Relaxed surfaces of TaAlFe2 (Fm-3m)

Miller indices refer to the conventional cell with roughly a = 5.9 Å. A slab's termination, or an adsorbate's site, needn't be the most stable one. Unless it was free, the lattice is the bulk crystal's, which may come from another functional.

A (110) slab (5 Al, 10 Fe and 5 Ta atoms), relaxed in RPBE:
20
Lattice="4.205 0 0 0 5.9468 0 0 0 23.31" pbc="T T F"
Al 0 2.973 7.341
Ta 0 0 7.47
Fe 2.102 1.54 7.549
Fe 2.102 4.407 7.549
Al 2.102 0 9.545
Fe 0 1.463 9.535
Ta 2.102 2.973 9.545
Fe 0 4.484 9.535
Ta 0 0 11.655
Fe 2.102 1.483 11.655
Al 0 2.973 11.655
Fe 2.102 4.464 11.655
Al 2.102 0 13.765
Fe 0 1.463 13.775
Ta 2.102 2.973 13.765
Fe 0 4.484 13.775
Ta 0 0 15.84
Fe 2.102 1.54 15.761
Fe 2.102 4.407 15.761
Al 0 2.973 15.969

A (110) slab with CO added as an adsorbate (10 Al, 1 C, 20 Fe, 1 O and 10 Ta atoms), relaxed in RPBE with the first 24 atoms held:
42
Lattice="4.205 5.9468 0 -4.205 5.9468 0 0 0 23.31" pbc="T T F"
Al 0 2.973 6.091
Al 0 8.92 6.091
Ta 0 0 6.22
Ta 0 5.947 6.22
Fe -2.102 4.407 6.299
Fe 2.102 4.407 6.299
Fe -2.102 7.487 6.299
Fe 2.102 7.487 6.299
Fe 0 1.463 8.285
Ta -2.102 2.973 8.295
Ta 2.102 2.973 8.295
Fe 0 4.484 8.285
Al -2.102 5.947 8.295
Al 2.102 5.947 8.295
Fe 0 7.409 8.285
Fe 0 10.431 8.285
Ta 0 0 10.405
Al 0 2.973 10.405
Fe -2.102 4.464 10.405
Fe 2.102 4.464 10.405
Ta 0 5.947 10.405
Fe -2.102 7.43 10.405
Fe 2.102 7.43 10.405
Al 0 8.92 10.405
Fe 0.019 1.465 12.532
Ta -2.103 2.975 12.513
Ta 2.102 2.984 12.512
Fe 0.008 4.484 12.526
Al -2.103 5.934 12.519
Al 2.103 5.952 12.509
Fe -0.019 7.412 12.533
Fe -0.009 10.43 12.526
Fe -2.103 4.355 14.509
Fe 2.104 4.426 14.507
Fe 2.103 7.476 14.493
Ta 0.02 5.942 14.592
Ta 4.185 5.942 14.592
Fe -2.104 7.375 14.638
Al 0.017 2.954 14.69
Al -0.018 8.9 14.69
C -2.099 7.147 16.391
O -2.1 7.021 17.56
